Relaxed structures from a DFT study of RuCp2 adsorbed on β-Si3N4(0001) with 6.0 OH and 6.0 NH per nm²

They can include metastable forms and reference structures, such as a clean host or a free molecule. Learned potentials proposed many of the starting structures, and made any amorphous part.

A slab (C10H46N60O9RuSi45), relaxed in r2SCAN+rVV10 with the first 60 atoms held:
171
Lattice="13.1581 0 0 -6.5791 11.3953 0 0 0 29" pbc="T T F"
H 10.907 0.976 5
H 6.859 1.361 5
H 1.971 1.461 5
H 4.328 4.775 5
H 0.28 5.159 5
H 8.55 5.26 5
H -2.251 8.573 5
H 6.859 8.957 5
H 1.971 9.058 5
H 4.546 1.866 5.36
H -0.657 2.727 5.36
H 9.268 3.005 5.359
H -2.033 5.664 5.36
H 5.922 6.525 5.36
H 2.689 6.803 5.359
H 4.546 9.463 5.36
H -0.657 10.323 5.36
H -3.89 10.602 5.359
N 8.772 0 6.197
Si 10.487 0.212 6.197
Si 7.731 1.379 6.197
Si 1.52 2.207 6.197
N -0.203 2.392 6.197
N 4.609 2.426 6.197
N 8.752 2.779 6.197
N 2.193 3.798 6.197
Si 3.908 4.011 6.197
Si 1.152 5.177 6.197
Si 8.099 6.006 6.197
N -1.97 6.225 6.197
N 6.376 6.191 6.197
N 2.173 6.577 6.197
N -4.386 7.597 6.197
Si -2.672 7.809 6.197
Si 7.731 8.975 6.197
Si 1.52 9.804 6.197
N -0.203 9.989 6.197
N 4.609 10.023 6.197
N -4.406 10.375 6.197
N 4.386 0 7.649
N 10.985 1.02 7.649
N 1.97 1.372 7.649
N 6.782 1.406 7.649
Si 5.059 1.591 7.649
Si -1.152 2.42 7.649
Si 9.251 3.586 7.649
N -2.193 3.799 7.649
N 4.406 4.818 7.649
N 0.203 5.205 7.649
N 8.549 5.171 7.649
Si -1.52 5.389 7.649
Si 5.427 6.218 7.649
Si 2.672 7.384 7.649
N 4.386 7.597 7.649
N -2.173 8.617 7.649
N 1.97 8.969 7.649
N 6.782 9.003 7.649
Si 5.059 9.188 7.649
Si -1.152 10.017 7.649
Si -3.908 11.183 7.649
Si 10.493 0.2 9.101
Si 7.738 1.384 9.096
Si 1.501 2.211 9.098
N -0.224 2.399 9.102
N 4.614 2.409 9.101
N 8.758 2.791 9.1
N 2.193 3.799 9.121
Si 3.914 3.997 9.099
Si 1.16 5.188 9.098
Si 8.09 6.011 9.099
N -1.966 6.21 9.097
N 6.362 6.194 9.104
N 2.191 6.586 9.099
N -4.386 7.602 9.117
Si -2.666 7.798 9.096
Si 7.739 8.991 9.095
Si 1.506 9.804 9.098
N -0.22 9.99 9.099
N 4.611 10.004 9.099
N -4.395 10.392 9.101
N 2.195 11.392 9.116
N 6.791 1.384 10.537
N 0.217 5.227 10.547
N -2.166 8.599 10.544
N 1.945 8.964 10.546
N 6.794 9.03 10.544
N 10.994 0.995 10.553
N 1.94 1.38 10.551
Si 5.081 1.586 10.564
Si -1.174 2.408 10.568
Si 9.232 3.598 10.569
N 4.419 4.794 10.551
N 8.545 5.19 10.551
Si -1.506 5.385 10.559
Si 5.424 6.199 10.571
Si 2.67 7.397 10.562
Si 5.072 9.187 10.563
Si -1.163 10.006 10.563
Si -3.916 11.207 10.563
N 4.382 0.001 10.668
N 10.957 3.802 10.662
N 4.393 7.592 10.671
N 8.696 2.723 11.927
Si 10.461 0.234 12.026
Si 7.724 1.339 12.007
Si 1.53 2.219 12.018
N -0.172 2.421 11.971
N 4.574 2.452 11.969
Si 3.886 4.021 12.014
Si 1.147 5.157 12.014
Si 8.136 6.015 12.012
N 6.425 6.205 11.991
N -2.007 6.253 11.964
N 2.179 6.528 11.967
Si -2.689 7.828 12.006
Si 7.726 8.971 12.004
Si 1.536 9.801 12.015
N -0.171 9.998 11.973
N 4.564 10.044 11.969
N -4.409 10.344 11.973
N 2.189 3.799 12.147
N -4.391 7.615 12.131
N 2.189 11.378 12.138
H 4.129 1.829 12.643
H -0.487 3.121 12.641
H -2.48 5.631 12.621
H 2.952 6.427 12.625
H 6.132 6.947 12.629
H 4.088 9.423 12.623
H -3.637 10.246 12.633
H -0.464 10.72 12.632
H 9.134 3.023 12.789
H 5.236 5.253 13.216
H -0.569 5.766 13.213
H 1.875 8.015 13.229
H 6 9.551 13.209
H 1.864 0.444 13.252
O 10.935 1.058 13.348
O 6.753 1.253 13.319
O 2.054 1.393 13.326
H 11.846 1.378 13.269
H 6.06 1.928 13.324
O 4.33 4.913 13.311
O 0.164 5.135 13.317
O 8.759 5.154 13.254
O -2.244 8.684 13.325
O 6.74 8.925 13.308
H -1.328 8.999 13.256
O 2.059 8.965 13.317
H 6.727 3.948 14.152
H 8.458 5.355 14.168
H 8.498 7.542 14.653
C 6.821 3.87 15.223
H 8.854 2.95 15.461
C 8.406 7.279 15.694
C 7.954 3.337 15.914
H 4.859 4.638 15.965
C 5.83 4.223 16.186
H -2.762 6.364 16.167
H 6.368 8.036 16.206
C -3.739 6.678 16.503
C 7.285 7.567 16.527
Ru 7.637 5.404 16.567
C 7.659 3.359 17.309
C 6.35 3.908 17.476
C 8.926 6.602 17.84
C 7.607 7.153 17.855
H 8.31 3.019 18.099
H 5.843 4.063 18.416
H 9.455 6.201 18.69
H 6.966 7.236 18.719

A slab (C10H46N60O9RuSi45), relaxed in r2SCAN+rVV10 with the first 60 atoms held:
171
Lattice="13.1581 0 0 -6.5791 11.3953 0 0 0 29" pbc="T T F"
H 10.907 0.976 5
H 6.859 1.361 5
H 1.971 1.461 5
H 4.328 4.775 5
H 0.28 5.159 5
H 8.55 5.26 5
H -2.251 8.573 5
H 6.859 8.957 5
H 1.971 9.058 5
H 4.546 1.866 5.36
H -0.657 2.727 5.36
H 9.268 3.005 5.359
H -2.033 5.664 5.36
H 5.922 6.525 5.36
H 2.689 6.803 5.359
H 4.546 9.463 5.36
H -0.657 10.323 5.36
H -3.89 10.602 5.359
N 8.772 0 6.197
Si 10.487 0.212 6.197
Si 7.731 1.379 6.197
Si 1.52 2.207 6.197
N -0.203 2.392 6.197
N 4.609 2.426 6.197
N 8.752 2.779 6.197
N 2.193 3.798 6.197
Si 3.908 4.011 6.197
Si 1.152 5.177 6.197
Si 8.099 6.006 6.197
N -1.97 6.225 6.197
N 6.376 6.191 6.197
N 2.173 6.577 6.197
N -4.386 7.597 6.197
Si -2.672 7.809 6.197
Si 7.731 8.975 6.197
Si 1.52 9.804 6.197
N -0.203 9.989 6.197
N 4.609 10.023 6.197
N -4.406 10.375 6.197
N 4.386 0 7.649
N 10.985 1.02 7.649
N 1.97 1.372 7.649
N 6.782 1.406 7.649
Si 5.059 1.591 7.649
Si -1.152 2.42 7.649
Si 9.251 3.586 7.649
N -2.193 3.799 7.649
N 4.406 4.818 7.649
N 0.203 5.205 7.649
N 8.549 5.171 7.649
Si -1.52 5.389 7.649
Si 5.427 6.218 7.649
Si 2.672 7.384 7.649
N 4.386 7.597 7.649
N -2.173 8.617 7.649
N 1.97 8.969 7.649
N 6.782 9.003 7.649
Si 5.059 9.188 7.649
Si -1.152 10.017 7.649
Si -3.908 11.183 7.649
N 8.774 0.004 9.116
Si 10.493 0.201 9.098
Si 7.739 1.391 9.101
Si 1.505 2.209 9.098
N -0.22 2.403 9.099
N 4.613 2.405 9.103
N 8.768 2.79 9.099
N 2.192 3.799 9.122
Si 3.914 3.993 9.099
Si 1.16 5.19 9.098
Si 8.081 6.006 9.096
N -1.966 6.211 9.104
N 6.356 6.192 9.101
N 2.186 6.59 9.101
N 8.768 7.595 9.117
Si -2.672 7.799 9.098
Si 7.738 8.986 9.096
Si 1.512 9.808 9.096
N -0.217 9.988 9.1
N 4.616 10.008 9.099
N -4.396 10.387 9.097
N 11.001 1.001 10.546
N 1.944 1.373 10.547
N 8.52 5.168 10.544
N -2.188 8.604 10.55
N 1.985 8.988 10.536
N 6.794 9.018 10.544
N 6.8 1.427 10.553
Si 5.081 1.578 10.568
Si -1.163 2.413 10.562
Si 9.245 3.598 10.564
N 4.414 4.789 10.551
N 0.217 5.229 10.55
Si -1.502 5.397 10.571
Si 5.41 6.199 10.564
Si 2.665 7.405 10.564
Si 5.074 9.184 10.563
Si -1.152 9.994 10.569
Si -3.911 11.198 10.559
N -2.193 3.808 10.672
N 4.387 7.593 10.667
N -2.192 11.387 10.662
N -0.126 9.968 11.926
Si 10.482 0.229 12.015
Si 7.725 1.347 12.026
Si 1.539 2.214 12.014
N -0.164 2.422 11.966
N 4.569 2.439 11.971
N 8.756 2.731 11.969
Si 3.892 4.015 12.018
Si 1.153 5.153 12.014
Si 8.105 6.005 12.005
N 6.404 6.205 11.973
N -2.007 6.261 11.991
N 2.168 6.534 11.969
Si -2.699 7.839 12.012
Si 7.723 8.952 12.006
Si 1.558 9.818 12.006
N 4.585 10.048 11.972
N -4.412 10.33 11.965
N 8.789 0.006 12.137
N 2.194 3.795 12.147
N 8.759 7.584 12.131
H 4.119 1.816 12.641
H 9.532 2.628 12.624
H -0.462 3.141 12.625
H -2.506 5.637 12.627
H 2.928 6.463 12.644
H 6.103 6.922 12.632
H 4.106 9.433 12.631
H -3.636 10.23 12.62
H -0.605 10.203 12.787
H 1.871 0.422 13.211
H 11.859 1.414 13.23
H 8.466 4.221 13.214
H 5.262 5.193 13.25
H -0.593 5.703 13.209
O -2.265 8.815 13.248
O 10.944 1.1 13.317
O 6.775 1.343 13.348
O 2.05 1.372 13.316
H 6.041 1.971 13.269
O 4.346 4.881 13.326
O 0.158 5.091 13.31
O 8.637 5.175 13.31
H 1.875 8.088 13.334
O 6.758 8.909 13.324
O 2.121 9.023 13.318
H 6.028 9.546 13.255
H -0.213 7.624 14.136
H -2.279 8.464 14.166
H -4.189 7.375 14.675
C -0.179 7.781 15.202
H -0.342 10.014 15.366
C -3.915 7.505 15.71
C -0.247 9.053 15.85
H 0.097 5.717 16.012
H -4.082 9.719 16.01
C -0.004 6.775 16.198
H 9.572 5.402 16.39
C -3.881 8.743 16.423
C -3.623 6.454 16.629
Ru -1.903 7.809 16.56
C -0.111 8.832 17.252
C 0.037 7.427 17.466
C -3.576 8.455 17.787
C -3.417 7.04 17.914
H -0.116 9.593 18.016
H 0.156 6.942 18.423
H -3.482 9.178 18.582
H -3.179 6.511 18.823

A slab (C10H46N60O9RuSi45), relaxed in r2SCAN+rVV10 with the first 60 atoms held:
171
Lattice="13.1581 0 0 -6.5791 11.3953 0 0 0 29" pbc="T T F"
H 10.907 0.976 5
H 6.859 1.361 5
H 1.971 1.461 5
H 4.328 4.775 5
H 0.28 5.159 5
H 8.55 5.26 5
H -2.251 8.573 5
H 6.859 8.957 5
H 1.971 9.058 5
H 4.546 1.866 5.36
H -0.657 2.727 5.36
H 9.268 3.005 5.359
H -2.033 5.664 5.36
H 5.922 6.525 5.36
H 2.689 6.803 5.359
H 4.546 9.463 5.36
H -0.657 10.323 5.36
H -3.89 10.602 5.359
N 8.772 0 6.197
Si 10.487 0.212 6.197
Si 7.731 1.379 6.197
Si 1.52 2.207 6.197
N -0.203 2.392 6.197
N 4.609 2.426 6.197
N 8.752 2.779 6.197
N 2.193 3.798 6.197
Si 3.908 4.011 6.197
Si 1.152 5.177 6.197
Si 8.099 6.006 6.197
N -1.97 6.225 6.197
N 6.376 6.191 6.197
N 2.173 6.577 6.197
N -4.386 7.597 6.197
Si -2.672 7.809 6.197
Si 7.731 8.975 6.197
Si 1.52 9.804 6.197
N -0.203 9.989 6.197
N 4.609 10.023 6.197
N -4.406 10.375 6.197
N 4.386 0 7.649
N 10.985 1.02 7.649
N 1.97 1.372 7.649
N 6.782 1.406 7.649
Si 5.059 1.591 7.649
Si -1.152 2.42 7.649
Si 9.251 3.586 7.649
N -2.193 3.799 7.649
N 4.406 4.818 7.649
N 0.203 5.205 7.649
N 8.549 5.171 7.649
Si -1.52 5.389 7.649
Si 5.427 6.218 7.649
Si 2.672 7.384 7.649
N 4.386 7.597 7.649
N -2.173 8.617 7.649
N 1.97 8.969 7.649
N 6.782 9.003 7.649
Si 5.059 9.188 7.649
Si -1.152 10.017 7.649
Si -3.908 11.183 7.649
N 8.773 0 9.121
Si 10.493 0.198 9.098
Si 7.741 1.39 9.097
Si 1.509 2.213 9.097
N -0.218 2.397 9.101
N 4.616 2.414 9.096
N 8.77 2.789 9.1
N 2.192 3.804 9.119
Si 3.913 3.999 9.096
Si 1.159 5.192 9.098
Si 8.085 6.006 9.099
N -1.966 6.206 9.1
N 6.358 6.192 9.099
N 2.183 6.592 9.101
N -4.384 7.594 9.118
Si -2.664 7.797 9.102
Si 7.738 8.981 9.097
Si 1.501 9.807 9.098
N -0.224 9.995 9.102
N 4.613 10.005 9.1
N -4.399 10.387 9.099
N 1.963 1.391 10.547
N 6.8 1.43 10.548
N 4.413 4.799 10.546
N 8.52 5.168 10.55
N 6.79 8.98 10.537
N 11 0.992 10.551
Si 5.079 1.589 10.557
Si -1.158 2.401 10.567
Si 9.248 3.601 10.564
N 0.217 5.23 10.55
Si -1.506 5.389 10.566
Si 5.415 6.208 10.561
Si 2.66 7.406 10.563
N -2.165 8.592 10.554
N 1.939 8.975 10.55
Si 5.079 9.178 10.559
Si -1.174 10.006 10.567
Si -3.921 11.198 10.564
N 4.383 0.007 10.656
N -2.188 3.795 10.67
N 4.379 7.595 10.664
N -4.446 10.316 11.916
Si 10.47 0.218 12.015
Si 7.73 1.357 12.015
Si 1.552 2.218 12.008
N -0.156 2.415 11.981
N 4.574 2.452 11.963
N 8.76 2.73 11.97
Si 3.891 4.026 12.007
Si 1.148 5.166 12.013
Si 8.114 6.007 12.019
N -2.02 6.248 11.968
N 6.406 6.208 11.974
N 2.172 6.541 11.974
Si -2.699 7.835 12.03
Si 7.726 8.948 12.008
Si 1.531 9.816 12.017
N -0.171 10.02 11.97
N 4.569 10.037 11.968
N 8.773 -0.001 12.143
N 2.191 3.811 12.147
N 8.764 7.586 12.149
H 4.096 1.82 12.605
H 9.531 2.633 12.632
H -0.462 3.151 12.617
H -2.49 5.627 12.627
H 2.945 6.445 12.632
H 6.112 6.935 12.627
H 4.099 9.415 12.626
H -0.484 10.722 12.641
H -4.077 10.665 12.792
O 2.149 1.319 13.229
H 11.842 1.405 13.242
H 8.448 4.221 13.237
H 5.267 5.209 13.224
H -0.576 5.748 13.227
H 1.864 8.036 13.24
H 6.017 9.556 13.218
O 10.926 1.09 13.319
O 6.753 1.318 13.322
H 6.025 1.956 13.256
O 4.354 4.885 13.32
O 0.162 5.12 13.319
O 8.631 5.171 13.322
O 6.746 8.922 13.318
H -1.301 8.971 13.262
O 2.054 8.985 13.321
O -2.212 8.654 13.351
H 2.102 1.607 14.165
H 4.05 0.178 14.727
H 0.266 0.2 14.83
H 4.095 2.905 14.906
H 0.285 2.931 14.963
C 4.028 0.767 15.632
C 0.331 0.803 15.723
C 4.051 2.197 15.721
C 0.351 2.235 15.788
Ru 2.208 1.454 16.64
C 3.998 0.242 16.957
C 0.402 0.302 17.056
C 4.037 2.55 17.104
C 0.435 2.611 17.162
H -2.6 10.592 17.22
H 6.982 10.656 17.338
H 0.464 3.622 17.539
H 4.054 3.553 17.5
C 4.004 1.343 17.867
C 0.466 1.418 17.945
H 3.982 1.276 18.943
H 0.53 1.368 19.02

A slab (C10H46N60O9RuSi45), relaxed in r2SCAN+rVV10 with the first 60 atoms held:
171
Lattice="13.1581 0 0 -6.5791 11.3953 0 0 0 29" pbc="T T F"
H 10.907 0.976 5
H 6.859 1.361 5
H 1.971 1.461 5
H 4.328 4.775 5
H 0.28 5.159 5
H 8.55 5.26 5
H -2.251 8.573 5
H 6.859 8.957 5
H 1.971 9.058 5
H 4.546 1.866 5.36
H -0.657 2.727 5.36
H 9.268 3.005 5.359
H -2.033 5.664 5.36
H 5.922 6.525 5.36
H 2.689 6.803 5.359
H 4.546 9.463 5.36
H -0.657 10.323 5.36
H -3.89 10.602 5.359
N 8.772 0 6.197
Si 10.487 0.212 6.197
Si 7.731 1.379 6.197
Si 1.52 2.207 6.197
N -0.203 2.392 6.197
N 4.609 2.426 6.197
N 8.752 2.779 6.197
N 2.193 3.798 6.197
Si 3.908 4.011 6.197
Si 1.152 5.177 6.197
Si 8.099 6.006 6.197
N -1.97 6.225 6.197
N 6.376 6.191 6.197
N 2.173 6.577 6.197
N -4.386 7.597 6.197
Si -2.672 7.809 6.197
Si 7.731 8.975 6.197
Si 1.52 9.804 6.197
N -0.203 9.989 6.197
N 4.609 10.023 6.197
N -4.406 10.375 6.197
N 4.386 0 7.649
N 10.985 1.02 7.649
N 1.97 1.372 7.649
N 6.782 1.406 7.649
Si 5.059 1.591 7.649
Si -1.152 2.42 7.649
Si 9.251 3.586 7.649
N -2.193 3.799 7.649
N 4.406 4.818 7.649
N 0.203 5.205 7.649
N 8.549 5.171 7.649
Si -1.52 5.389 7.649
Si 5.427 6.218 7.649
Si 2.672 7.384 7.649
N 4.386 7.597 7.649
N -2.173 8.617 7.649
N 1.97 8.969 7.649
N 6.782 9.003 7.649
Si 5.059 9.188 7.649
Si -1.152 10.017 7.649
Si -3.908 11.183 7.649
N 8.771 0 9.12
Si 10.492 0.198 9.098
Si 7.742 1.394 9.098
Si 1.507 2.208 9.095
N -0.218 2.393 9.096
N 4.617 2.41 9.101
N 8.768 2.793 9.102
N 2.197 3.796 9.119
Si 3.917 3.997 9.098
Si 1.161 5.183 9.098
Si 8.084 6.006 9.102
N -1.964 6.213 9.099
N 6.357 6.197 9.1
N 2.184 6.588 9.102
N 8.768 7.596 9.118
Si -2.67 7.8 9.097
Si 7.737 8.987 9.099
Si 1.504 9.806 9.098
N -0.221 9.995 9.1
N 4.609 10.003 9.1
N -4.396 10.389 9.099
N 10.996 0.993 10.548
N 1.95 1.375 10.545
N 0.223 5.2 10.548
N -2.197 8.622 10.538
N 6.794 9.029 10.55
N 6.803 1.43 10.55
Si 5.084 1.589 10.563
Si -1.164 2.404 10.558
Si 9.252 3.61 10.567
N 4.42 4.794 10.55
N 8.523 5.176 10.554
Si -1.5 5.393 10.565
Si 5.42 6.207 10.566
Si 2.658 7.399 10.568
N 1.939 8.97 10.551
Si 5.073 9.183 10.565
Si -1.169 10.004 10.56
Si -3.91 11.198 10.561
N 4.388 0.006 10.665
N -2.185 3.797 10.656
N 4.38 7.594 10.67
N -2.001 6.288 11.917
Si 10.469 0.224 12.016
Si 7.736 1.363 12.017
Si 1.542 2.214 12.006
N -0.162 2.408 11.963
N 4.579 2.445 11.974
N 8.762 2.736 11.97
Si 3.901 4.019 12.013
Si 1.144 5.143 12.008
Si 8.134 6.016 12.03
N 6.42 6.222 11.968
N 2.166 6.525 11.981
Si -2.693 7.827 12.009
Si 7.725 8.962 12.019
Si 1.534 9.816 12.016
N -0.17 10.016 11.968
N 4.563 10.041 11.971
N -4.405 10.34 11.974
N 8.771 0.001 12.143
N 2.206 3.793 12.146
N -4.391 7.609 12.149
H 4.109 1.823 12.632
H 9.527 2.655 12.64
H -0.471 3.139 12.605
H 2.958 6.422 12.617
H 6.118 6.941 12.626
H 4.094 9.422 12.632
H -3.628 10.23 12.627
H -0.474 10.733 12.627
H -1.889 5.792 12.793
H 1.88 0.431 13.222
H 6.027 1.964 13.24
O 0.066 5.069 13.23
H 5.266 5.223 13.227
H -1.311 9.002 13.219
H 6.011 9.566 13.238
O 10.924 1.092 13.322
O 6.754 1.325 13.321
O 2.056 1.383 13.318
H 11.841 1.402 13.254
H 8.419 4.238 13.262
O 4.354 4.896 13.318
H 1.876 8.039 13.251
O -2.226 8.688 13.318
O 6.742 8.932 13.322
O 2.063 8.989 13.32
O 8.6 5.186 13.351
H 0.343 4.975 14.166
H -1.837 3.984 14.814
H 0.087 7.247 14.811
H 0.515 2.593 14.905
H 2.453 5.873 14.905
C -0.045 2.986 15.741
C -1.278 3.714 15.698
C 1.835 6.174 15.74
C 0.6 6.901 15.696
Ru 0.257 4.958 16.643
C -1.667 4.004 17.039
C 0.161 7.103 17.037
C 0.323 2.828 17.111
C 2.153 5.931 17.11
H -2.554 4.54 17.336
H -0.738 7.62 17.334
H 1.202 2.318 17.473
H 3.025 5.409 17.472
C -0.678 3.457 17.912
C 1.119 6.504 17.91
H -0.684 3.512 18.989
H 1.069 6.485 18.988

A slab (H36N60O9Si45), relaxed in r2SCAN+rVV10 with the first 60 atoms held:
150
Lattice="13.1581 0 0 -6.5791 11.3953 0 0 0 25" pbc="T T F"
H 10.907 0.976 5
H 6.859 1.361 5
H 1.971 1.461 5
H 4.328 4.775 5
H 0.28 5.159 5
H 8.55 5.26 5
H -2.251 8.573 5
H 6.859 8.957 5
H 1.971 9.058 5
H 4.546 1.866 5.36
H -0.657 2.727 5.36
H 9.268 3.005 5.359
H -2.033 5.664 5.36
H 5.922 6.525 5.36
H 2.689 6.803 5.359
H 4.546 9.463 5.36
H -0.657 10.323 5.36
H -3.89 10.602 5.359
N 8.772 0 6.197
Si 10.487 0.212 6.197
Si 7.731 1.379 6.197
Si 1.52 2.207 6.197
N -0.203 2.392 6.197
N 4.609 2.426 6.197
N 8.752 2.779 6.197
N 2.193 3.798 6.197
Si 3.908 4.011 6.197
Si 1.152 5.177 6.197
Si 8.099 6.006 6.197
N -1.97 6.225 6.197
N 6.376 6.191 6.197
N 2.173 6.577 6.197
N -4.386 7.597 6.197
Si -2.672 7.809 6.197
Si 7.731 8.975 6.197
Si 1.52 9.804 6.197
N -0.203 9.989 6.197
N 4.609 10.023 6.197
N -4.406 10.375 6.197
N 4.386 0 7.649
N 10.985 1.02 7.649
N 1.97 1.372 7.649
N 6.782 1.406 7.649
Si 5.059 1.591 7.649
Si -1.152 2.42 7.649
Si 9.251 3.586 7.649
N -2.193 3.799 7.649
N 4.406 4.818 7.649
N 0.203 5.205 7.649
N 8.549 5.171 7.649
Si -1.52 5.389 7.649
Si 5.427 6.218 7.649
Si 2.672 7.384 7.649
N 4.386 7.597 7.649
N -2.173 8.617 7.649
N 1.97 8.969 7.649
N 6.782 9.003 7.649
Si 5.059 9.188 7.649
Si -1.152 10.017 7.649
Si -3.908 11.183 7.649
N 8.773 0.003 9.116
Si 10.492 0.2 9.098
Si 7.738 1.39 9.101
Si 1.504 2.211 9.097
N -0.221 2.4 9.1
N 4.613 2.405 9.102
N 8.765 2.791 9.099
N 2.193 3.799 9.12
Si 3.914 3.994 9.098
Si 1.161 5.19 9.098
Si 8.082 6.005 9.098
N -1.966 6.21 9.102
N 6.357 6.193 9.101
N 2.187 6.59 9.1
N 8.769 7.595 9.121
Si -2.67 7.798 9.099
Si 7.738 8.986 9.096
Si 1.51 9.807 9.098
N -0.219 9.988 9.101
N 4.617 10.008 9.099
N -4.396 10.387 9.097
N 10.999 0.996 10.548
N 1.941 1.376 10.548
N 0.219 5.228 10.549
N 8.52 5.17 10.549
N 1.978 8.986 10.54
N 6.796 9.02 10.547
N 6.798 1.424 10.552
Si 5.079 1.58 10.567
Si -1.165 2.407 10.564
Si 9.242 3.597 10.565
N 4.415 4.789 10.55
Si -1.5 5.387 10.564
Si 5.411 6.199 10.563
Si 2.667 7.407 10.562
N -2.184 8.601 10.556
Si 5.075 9.184 10.563
Si -1.157 10 10.569
Si -3.915 11.202 10.557
N -2.194 3.801 10.666
N 4.389 7.594 10.664
N -2.197 11.389 10.66
N -0.142 9.972 11.931
Si 10.473 0.223 12.017
Si 7.722 1.343 12.027
Si 1.537 2.218 12.015
N -0.167 2.422 11.969
N 4.565 2.442 11.968
N 8.754 2.725 11.967
Si 3.89 4.017 12.018
Si 1.154 5.159 12.015
Si 8.107 6.004 12.014
N -2.014 6.246 11.976
N 6.406 6.208 11.972
N 2.178 6.532 11.963
Si -2.697 7.819 12.004
Si 7.725 8.952 12.009
Si 1.542 9.811 12.013
N 4.579 10.042 11.974
N -4.41 10.329 11.961
N 2.192 3.798 12.147
N 8.762 7.587 12.149
N 2.202 11.392 12.141
H 4.123 1.82 12.644
H 9.525 2.63 12.629
H -0.471 3.135 12.631
H -2.496 5.617 12.619
H 2.939 6.458 12.638
H 6.101 6.921 12.634
H 4.101 9.424 12.63
H -3.632 10.255 12.614
H -0.606 10.222 12.797
H 1.851 0.435 13.234
H 11.848 1.405 13.243
H 8.463 4.227 13.242
H -0.558 5.764 13.225
H 6.022 9.549 13.246
O 10.932 1.094 13.319
O 6.77 1.341 13.347
O 2.054 1.381 13.318
H 6.044 1.978 13.279
O 4.345 4.884 13.324
O 0.167 5.125 13.316
H 5.263 5.189 13.253
O 8.642 5.18 13.319
H 1.84 8.057 13.289
O -2.225 8.728 13.298
O 6.757 8.917 13.324
O 2.075 8.996 13.324
H -2.664 8.494 14.121
